Relaxed crystal structures

TaNi2Se3 (P21/m), relaxed in r2SCAN+rVV10:
{"group": "P2_1/m", "cell": {"a": 6.996, "b": 3.528, "c": 9.657, "beta": 104.95}, "sites": [["Ni", "2e", 0.057, 0.25, 0.4312], ["Ni", "2e", 0.5935, 0.25, 0.0893], ["Ta", "2e", 0.2195, 0.25, 0.7031], ["Se", "2e", 0.5769, 0.25, 0.8369], ["Se", "2e", 0.7154, 0.25, 0.4915], ["Se", "2e", 0.9484, 0.25, 0.1725]]}

In2Ta3Se6 (P-6m2), relaxed in r2SCAN+rVV10:
{"group": "P-6m2", "cell": {"a": 3.461, "c": 23.899}, "sites": [["In", "2g", 0, 0, 0.1802], ["Ta", "1a", 0, 0, 0], ["Ta", "2g", 0, 0, 0.3553], ["Se", "2h", "1/3", "2/3", 0.0695], ["Se", "2h", "1/3", "2/3", 0.2853], ["Se", "2h", "1/3", "2/3", 0.4239]]}

Ta2NiSe7 (C2/m), relaxed in r2SCAN+rVV10:
{"group": "C2/m", "cell": {"a": 13.997, "b": 3.495, "c": 18.633, "beta": 108.59}, "sites": [["Ni", "4i", 0.1896, 0, 0.2112], ["Ta", "4i", 0.2723, 0, 0.9106], ["Ta", "4i", 0.3477, 0, 0.6012], ["Se", "4i", 0.0223, 0, 0.4178], ["Se", "4i", 0.0668, 0, 0.2943], ["Se", "4i", 0.1353, 0, 0.9879], ["Se", "4i", 0.2394, 0, 0.7004], ["Se", "4i", 0.3002, 0, 0.4465], ["Se", "4i", 0.3429, 0, 0.1727], ["Se", "4i", 0.4161, 0, 0.8607]]}

TaNi2Se2S (P21/m), relaxed in r2SCAN+rVV10:
{"group": "P2_1/m", "cell": {"a": 6.834, "b": 3.541, "c": 9.487, "beta": 104.05}, "sites": [["Ni", "2e", 0.0614, 0.25, 0.4315], ["Ni", "2e", 0.5879, 0.25, 0.0856], ["Ta", "2e", 0.2176, 0.25, 0.7084], ["Se", "2e", 0.7119, 0.25, 0.4901], ["Se", "2e", 0.9572, 0.25, 0.1683], ["S", "2e", 0.5563, 0.25, 0.8417]]}

TaSeS (P3m1), relaxed in r2SCAN+rVV10:
{"group": "P3m1", "cell": {"a": 3.425, "c": 6.127}, "sites": [["Ta", "1a", 0, 0, 0], ["Se", "1b", "1/3", "2/3", 0.2732], ["S", "1c", "2/3", "1/3", 0.7586]]}

TaSeS (P3m1), relaxed in optB88-vdW:
{"group": "P3m1", "cell": {"a": 3.441, "c": 6.158}, "sites": [["Ta", "1a", 0, 0, 0], ["Se", "1b", "1/3", "2/3", 0.2758], ["S", "1c", "2/3", "1/3", 0.7573]]}

Ta2NiSe5 (Cmcm), relaxed in r2SCAN+rVV10:
{"group": "Cmcm", "cell": {"a": 3.497, "b": 12.941, "c": 15.649}, "sites": [["Ni", "4c", 0, 0.2035, 0.25], ["Ta", "8f", 0, 0.2777, 0.611], ["Se", "4c", 0, 0.8265, 0.25], ["Se", "8f", 0, 0.0834, 0.1393], ["Se", "8f", 0, 0.3532, 0.0487]]}

Ta2PdSe4S2 (C2/m), relaxed in r2SCAN+rVV10:
{"group": "C2/m", "cell": {"a": 12.397, "b": 3.335, "c": 10.189, "beta": 114.81}, "sites": [["Pd", "2a", 0, 0, 0], ["Ta", "4i", 0.3232, 0, 0.7139], ["Se", "4i", 0.0031, 0, 0.2431], ["Se", "4i", 0.3399, 0, 0.4543], ["S", "4i", 0.2066, 0, 0.125]]}

Co2PdTa4Se12 (C2/m), relaxed in r2SCAN+rVV10:
{"group": "C2/m", "cell": {"a": 13.116, "b": 3.411, "c": 19.249, "beta": 109.3}, "sites": [["Co", "4i", 0.2317, 0, 0.2838], ["Pd", "2a", 0, 0, 0], ["Ta", "4i", 0.2543, 0, 0.5942], ["Ta", "4i", 0.3744, 0, 0.8489], ["Se", "4i", 0.0324, 0, 0.8821], ["Se", "4i", 0.1312, 0, 0.4505], ["Se", "4i", 0.1928, 0, 0.0742], ["Se", "4i", 0.1834, 0, 0.7631], ["Se", "4i", 0.3813, 0, 0.3942], ["Se", "4i", 0.399, 0, 0.719]]}
